Relaxed structures from a DFT study of Mo((CH3)3CN)(N(CH3)2) adsorbed on Si-terminated Mo3Si(110)

They can include metastable forms and reference structures, such as a clean host or a free molecule. Learned potentials proposed many of the starting structures, and made any amorphous part.

A slab (C6H15Mo49N2Si24), relaxed in rev-vdW-DF2 with the first 32 atoms held:
96
Lattice="11.9807 0 0 -3.9936 11.2955 0 0 0 25" pbc="T T F"
Si 5.99 0 6
Si 9.984 1.412 6
Si 1.997 2.824 6
Si 5.99 4.236 6
Si -1.997 5.648 6
Si 1.997 7.06 6
Si 5.99 8.472 6
Si -1.997 9.884 6
Mo 0.499 0.706 6.865
Mo 3.494 0.706 6.865
Mo -0.499 3.53 6.865
Mo 8.486 3.53 6.865
Mo 4.493 6.354 6.865
Mo 7.488 6.354 6.865
Mo 0.499 9.178 6.865
Mo 3.494 9.178 6.865
Mo 7.987 0.706 7.729
Mo 5.99 2.118 7.729
Mo 3.994 3.53 7.729
Mo 1.997 4.942 7.729
Mo 0 6.354 7.729
Mo -1.997 7.766 7.729
Mo 7.987 9.178 7.729
Mo 5.99 10.589 7.729
Mo 1.498 2.118 8.594
Mo 10.483 2.118 8.594
Mo 6.489 4.942 8.594
Mo 9.485 4.942 8.594
Mo 2.496 7.766 8.594
Mo 5.491 7.766 8.594
Mo -1.498 10.589 8.594
Mo 1.498 10.589 8.594
Si 0 -0.001 9.436
Si 4.001 1.407 9.437
Si 7.992 2.848 9.444
Si -0.014 4.235 9.441
Si 7.987 7.055 9.429
Si 0.014 8.482 9.434
Si 3.986 9.883 9.419
Si 3.999 5.656 9.451
Mo 9.415 0.632 10.318
Mo 6.557 0.8 10.312
Mo 2.526 3.585 10.278
Mo -1.43 6.438 10.314
Mo -2.542 9.09 10.319
Mo 6.54 9.261 10.347
Mo 5.422 3.484 10.376
Mo 1.482 6.273 10.359
Mo 1.981 0.681 11.149
Mo 6.019 6.376 11.124
Mo 3.998 7.789 11.101
Mo 2.003 9.199 11.136
Mo -0.016 2.101 11.153
Mo 9.981 3.528 11.162
Mo 8.006 4.967 11.172
Mo -0.004 10.586 11.155
Mo 4.406 2.005 12.05
Mo 7.51 2.211 12.11
Mo 0.464 4.856 12.079
Mo 3.594 5.012 12.119
Mo 8.468 7.704 12.095
Mo -0.407 7.827 12.101
Mo 4.442 10.541 12.097
Mo 7.551 10.67 12.095
Si 6.042 0.066 12.685
Si 9.92 1.352 12.697
Si 2.026 2.879 12.658
Si -1.916 5.719 12.694
Si 6.051 8.522 12.736
Si -2.025 9.804 12.697
Si 6.017 4.275 12.788
Si 2.042 7.025 12.771
Mo 4.38 6.99 13.762
N 4.854 4.942 14.017
H 4.077 2.313 14.587
H 5.804 2.457 15.042
H 1.692 8.351 15.118
H 2.456 4.225 15.239
C 4.784 2.764 15.312
N 3.769 8.073 15.274
C 4.632 4.288 15.363
H 2.608 9.814 15.582
H 5.853 8.033 15.704
C 2.545 8.714 15.706
C 3.238 4.631 15.898
H 6.718 4.642 15.896
H 3.095 5.72 15.969
H 5.065 9.598 16.002
C 4.919 8.502 16.068
H 4.543 2.337 16.299
C 5.715 4.838 16.307
H 5.601 5.921 16.448
H 2.356 8.507 16.777
H 3.108 4.199 16.902
H 4.793 8.216 17.13
H 5.643 4.359 17.296

A slab (C6H15Mo49N2Si24), relaxed in rev-vdW-DF2 with the first 32 atoms held:
96
Lattice="11.9807 0 0 -3.9936 11.2955 0 0 0 25" pbc="T T F"
Si 5.99 0 6
Si 9.984 1.412 6
Si 1.997 2.824 6
Si 5.99 4.236 6
Si -1.997 5.648 6
Si 1.997 7.06 6
Si 5.99 8.472 6
Si -1.997 9.884 6
Mo 0.499 0.706 6.865
Mo 3.494 0.706 6.865
Mo -0.499 3.53 6.865
Mo 8.486 3.53 6.865
Mo 4.493 6.354 6.865
Mo 7.488 6.354 6.865
Mo 0.499 9.178 6.865
Mo 3.494 9.178 6.865
Mo 7.987 0.706 7.729
Mo 5.99 2.118 7.729
Mo 3.994 3.53 7.729
Mo 1.997 4.942 7.729
Mo 0 6.354 7.729
Mo -1.997 7.766 7.729
Mo 7.987 9.178 7.729
Mo 5.99 10.589 7.729
Mo 1.498 2.118 8.594
Mo 10.483 2.118 8.594
Mo 6.489 4.942 8.594
Mo 9.485 4.942 8.594
Mo 2.496 7.766 8.594
Mo 5.491 7.766 8.594
Mo -1.498 10.589 8.594
Mo 1.498 10.589 8.594
Si -0.003 0.009 9.445
Si 3.993 1.41 9.448
Si 7.996 2.826 9.427
Si -0.012 4.216 9.437
Si 3.995 5.654 9.428
Si 7.974 7.038 9.438
Si 0.013 8.475 9.444
Si 3.984 9.868 9.441
Mo 9.426 0.616 10.309
Mo 6.552 0.787 10.328
Mo 2.554 3.614 10.327
Mo 1.43 6.262 10.305
Mo -1.473 6.432 10.337
Mo -2.527 9.133 10.255
Mo 5.443 3.459 10.364
Mo 6.55 9.217 10.355
Mo 7.994 4.896 11.104
Mo 5.952 6.338 11.114
Mo 2.006 0.713 11.17
Mo 0.011 2.114 11.166
Mo 9.983 3.514 11.161
Mo 3.988 7.752 11.153
Mo 1.995 9.181 11.163
Mo 0.006 10.597 11.17
Mo 4.454 2.062 12.123
Mo 7.548 2.172 12.099
Mo 0.425 4.884 12.105
Mo 3.529 5.013 12.102
Mo 8.406 7.655 12.062
Mo -0.494 7.806 12.085
Mo 4.458 10.505 12.11
Mo 7.533 10.612 12.086
Si 6.046 0.059 12.702
Si 9.951 1.316 12.677
Si 2.038 2.902 12.701
Si 1.924 6.992 12.668
Si -2.059 9.788 12.689
Si 5.985 4.22 12.78
Si 9.976 5.633 12.808
Si 5.976 8.532 12.882
Mo 7.301 6.247 13.701
H 8.784 3.411 14.442
N 6.121 7.6 14.416
N 9.183 5.488 14.547
H 3.641 8.673 14.915
H 3.538 6.9 15.069
H -2.175 7.458 15.063
C 9.156 4.145 15.167
H 10.173 3.848 15.482
C -2.206 6.454 15.508
C 3.923 7.815 15.545
C 5.442 7.733 15.719
H -1.177 6.151 15.768
H 5.723 9.895 15.764
H 8.497 4.145 16.051
H 5.433 5.585 16.098
H 9.173 6.482 16.432
C 5.966 9.017 16.382
H 3.436 7.929 16.526
H 7.06 8.973 16.497
C 5.795 6.51 16.576
H 6.887 6.437 16.717
H 5.508 9.15 17.374
H 5.336 6.584 17.574

A slab (C6H15Mo49N2Si24), relaxed in rev-vdW-DF2 with the first 32 atoms held:
96
Lattice="11.9807 0 0 -3.9936 11.2955 0 0 0 25" pbc="T T F"
Si 5.99 0 6
Si 9.984 1.412 6
Si 1.997 2.824 6
Si 5.99 4.236 6
Si -1.997 5.648 6
Si 1.997 7.06 6
Si 5.99 8.472 6
Si -1.997 9.884 6
Mo 0.499 0.706 6.865
Mo 3.494 0.706 6.865
Mo -0.499 3.53 6.865
Mo 8.486 3.53 6.865
Mo 4.493 6.354 6.865
Mo 7.488 6.354 6.865
Mo 0.499 9.178 6.865
Mo 3.494 9.178 6.865
Mo 7.987 0.706 7.729
Mo 5.99 2.118 7.729
Mo 3.994 3.53 7.729
Mo 1.997 4.942 7.729
Mo 0 6.354 7.729
Mo -1.997 7.766 7.729
Mo 7.987 9.178 7.729
Mo 5.99 10.589 7.729
Mo 1.498 2.118 8.594
Mo 10.483 2.118 8.594
Mo 6.489 4.942 8.594
Mo 9.485 4.942 8.594
Mo 2.496 7.766 8.594
Mo 5.491 7.766 8.594
Mo -1.498 10.589 8.594
Mo 1.498 10.589 8.594
Si 0.013 0.022 9.44
Si 3.994 1.406 9.426
Si 7.998 2.842 9.438
Si -0.008 4.234 9.427
Si 3.995 5.65 9.447
Si 7.99 7.05 9.446
Si 0.009 8.486 9.44
Si 3.98 9.88 9.444
Mo 9.462 0.627 10.337
Mo 6.557 0.797 10.309
Mo 5.433 3.445 10.329
Mo 1.435 6.273 10.327
Mo -1.439 6.445 10.311
Mo 6.521 9.222 10.254
Mo 2.546 3.602 10.361
Mo -2.556 9.139 10.353
Mo 2.038 0.724 11.111
Mo -0.01 2.167 11.104
Mo 9.984 3.547 11.161
Mo 7.976 4.946 11.167
Mo 5.98 6.344 11.17
Mo 3.988 7.758 11.169
Mo 1.998 9.173 11.161
Mo 0.007 10.604 11.151
Mo 4.459 2.045 12.105
Mo 7.567 2.176 12.105
Mo 0.439 4.89 12.098
Mo 3.532 4.995 12.125
Mo 8.442 7.744 12.086
Mo -0.466 7.854 12.11
Mo 4.491 10.549 12.085
Mo 7.58 10.698 12.066
Si 6.067 0.061 12.673
Si 5.95 4.156 12.703
Si -1.964 5.746 12.678
Si 1.943 6.999 12.699
Si 6.054 8.566 12.687
Si 10 1.426 12.811
Si 1.993 2.837 12.769
Si -1.991 9.828 12.887
Mo 0.696 0.791 13.694
H -0.774 3.638 14.437
N -2.068 10.771 14.423
N 10.799 1.562 14.547
H 0.449 9.61 14.692
H 4.25 0.88 14.795
H 6.174 10.891 15.065
C 10.838 2.905 15.166
C 10.215 0.597 15.514
H 9.825 3.206 15.49
H -0.797 8.604 15.485
C -0.227 9.544 15.558
C -1.176 10.749 15.611
C 3.624 0.756 15.694
H 9.193 0.909 15.792
H 2.957 1.63 15.765
H -0.477 2.902 16.044
H 10.834 0.559 16.425
H 0.388 9.504 16.47
H 4.286 0.747 16.574
H -2.703 9.717 16.777
C -2.085 10.624 16.846
H 1.238 0.2 16.917
H -1.484 10.576 17.766

A slab (C6H15Mo49N2Si24), relaxed in rev-vdW-DF2 with the first 32 atoms held:
96
Lattice="11.9807 0 0 -3.9936 11.2955 0 0 0 25" pbc="T T F"
Si 5.99 0 6
Si 9.984 1.412 6
Si 1.997 2.824 6
Si 5.99 4.236 6
Si -1.997 5.648 6
Si 1.997 7.06 6
Si 5.99 8.472 6
Si -1.997 9.884 6
Mo 0.499 0.706 6.865
Mo 3.494 0.706 6.865
Mo -0.499 3.53 6.865
Mo 8.486 3.53 6.865
Mo 4.493 6.354 6.865
Mo 7.488 6.354 6.865
Mo 0.499 9.178 6.865
Mo 3.494 9.178 6.865
Mo 7.987 0.706 7.729
Mo 5.99 2.118 7.729
Mo 3.994 3.53 7.729
Mo 1.997 4.942 7.729
Mo 0 6.354 7.729
Mo -1.997 7.766 7.729
Mo 7.987 9.178 7.729
Mo 5.99 10.589 7.729
Mo 1.498 2.118 8.594
Mo 10.483 2.118 8.594
Mo 6.489 4.942 8.594
Mo 9.485 4.942 8.594
Mo 2.496 7.766 8.594
Mo 5.491 7.766 8.594
Mo -1.498 10.589 8.594
Mo 1.498 10.589 8.594
Si 0.004 0.016 9.436
Si 3.999 1.408 9.42
Si 8.002 2.841 9.44
Si -0.011 4.232 9.429
Si 3.995 5.65 9.448
Si 7.989 7.051 9.449
Si 0.008 8.484 9.439
Si 3.979 9.872 9.439
Mo 9.447 0.614 10.326
Mo 6.556 0.795 10.312
Mo 5.441 3.447 10.324
Mo 1.431 6.271 10.324
Mo -1.441 6.449 10.318
Mo 6.529 9.226 10.273
Mo 2.547 3.598 10.364
Mo -2.559 9.137 10.351
Mo 2.033 0.715 11.088
Mo 0.007 2.148 11.108
Mo 0.002 10.601 11.141
Mo 9.99 3.549 11.164
Mo 7.982 4.951 11.169
Mo 5.983 6.347 11.171
Mo 3.986 7.756 11.169
Mo 1.994 9.172 11.161
Mo 4.457 2.048 12.09
Mo 7.553 2.18 12.112
Mo 0.44 4.878 12.101
Mo 3.539 4.999 12.114
Mo 8.452 7.756 12.096
Mo -0.474 7.865 12.106
Mo 4.452 10.513 12.083
Mo 7.562 10.711 12.085
Si 6.047 0.06 12.676
Si 9.967 1.369 12.688
Si 5.948 4.161 12.702
Si -1.959 5.739 12.691
Si 1.936 6.996 12.695
Si 6.051 8.562 12.689
Si 2.012 2.838 12.782
Si -2.014 9.894 12.874
Mo 0.734 0.899 13.811
N -2.007 10.832 14.409
H 0.414 9.54 14.685
H 4.317 0.794 14.993
H 0.296 3.632 15.244
N -0.344 1.62 15.294
H -0.887 8.522 15.373
H 10.512 3.41 15.462
C -0.29 9.435 15.526
C -1.197 10.667 15.644
H 6.747 11.022 15.618
C -0.47 3.009 15.722
H 9.629 1.116 15.787
C 3.648 0.632 15.854
C 10.662 0.765 15.971
H 3.005 1.52 15.96
H 0.298 9.309 16.448
H -2.809 9.611 16.665
H 4.267 0.534 16.76
H -0.352 3.077 16.82
C -2.157 10.483 16.829
H 1.207 0.08 16.952
H 10.842 0.781 17.062
H -1.587 10.327 17.757

A slab (C6H15Mo49N2Si24), relaxed in rev-vdW-DF2 with the first 32 atoms held:
96
Lattice="11.9807 0 0 -3.9936 11.2955 0 0 0 25" pbc="T T F"
Si 5.99 0 6
Si 9.984 1.412 6
Si 1.997 2.824 6
Si 5.99 4.236 6
Si -1.997 5.648 6
Si 1.997 7.06 6
Si 5.99 8.472 6
Si -1.997 9.884 6
Mo 0.499 0.706 6.865
Mo 3.494 0.706 6.865
Mo -0.499 3.53 6.865
Mo 8.486 3.53 6.865
Mo 4.493 6.354 6.865
Mo 7.488 6.354 6.865
Mo 0.499 9.178 6.865
Mo 3.494 9.178 6.865
Mo 7.987 0.706 7.729
Mo 5.99 2.118 7.729
Mo 3.994 3.53 7.729
Mo 1.997 4.942 7.729
Mo 0 6.354 7.729
Mo -1.997 7.766 7.729
Mo 7.987 9.178 7.729
Mo 5.99 10.589 7.729
Mo 1.498 2.118 8.594
Mo 10.483 2.118 8.594
Mo 6.489 4.942 8.594
Mo 9.485 4.942 8.594
Mo 2.496 7.766 8.594
Mo 5.491 7.766 8.594
Mo -1.498 10.589 8.594
Mo 1.498 10.589 8.594
Si 0.017 0.01 9.436
Si 7.987 2.832 9.439
Si -0.004 4.219 9.438
Si 4.011 5.662 9.435
Si 7.984 7.058 9.444
Si 0.004 8.473 9.42
Si 3.977 9.879 9.436
Si 3.989 1.412 9.46
Mo 9.423 0.623 10.3
Mo 6.483 0.811 10.348
Mo 5.428 3.446 10.311
Mo 2.599 3.586 10.311
Mo 1.435 6.265 10.311
Mo -1.436 6.439 10.318
Mo 6.547 9.262 10.312
Mo -2.536 9.112 10.36
Mo 1.997 9.142 11.125
Mo 0.013 10.572 11.099
Mo 2.01 0.711 11.17
Mo -0.01 2.107 11.15
Mo 9.984 3.536 11.157
Mo 7.989 4.95 11.164
Mo 5.998 6.359 11.167
Mo 4.005 7.764 11.159
Mo 7.539 2.215 12.068
Mo 0.442 4.891 12.101
Mo 3.555 5.017 12.076
Mo 8.43 7.696 12.096
Mo -0.447 7.835 12.105
Mo 4.456 10.528 12.086
Mo 7.533 10.653 12.088
Mo 4.35 1.936 12.437
Si 1.971 2.938 12.647
Si 9.935 1.345 12.679
Si 5.922 4.138 12.683
Si -1.954 5.721 12.697
Si 1.954 6.995 12.686
Si 6.035 8.542 12.693
Si 2.095 11.274 12.703
Si -2.035 9.842 12.785
Mo -0.04 10.995 13.906
N 3.935 1.585 14.38
H 2.995 9.958 14.916
H 4.152 4.281 14.995
N 0.915 9.889 15.195
H 2.471 3.8 15.337
H 2.356 8.362 15.413
C 2.247 9.457 15.548
H 6.075 2.673 15.587
C 3.944 2.224 15.713
C 3.513 3.695 15.674
H -1.129 9.576 15.7
H -0.093 8.143 15.873
C -0.116 9.241 16.006
H 1.967 1.443 16.205
H 5.709 1.079 16.3
C 5.385 2.13 16.25
C 2.982 1.454 16.633
H 2.466 9.689 16.608
H 3.595 4.125 16.684
H 3.32 0.418 16.774
H 0.006 9.483 17.079
H 5.443 2.569 17.258
H 2.934 1.928 17.625
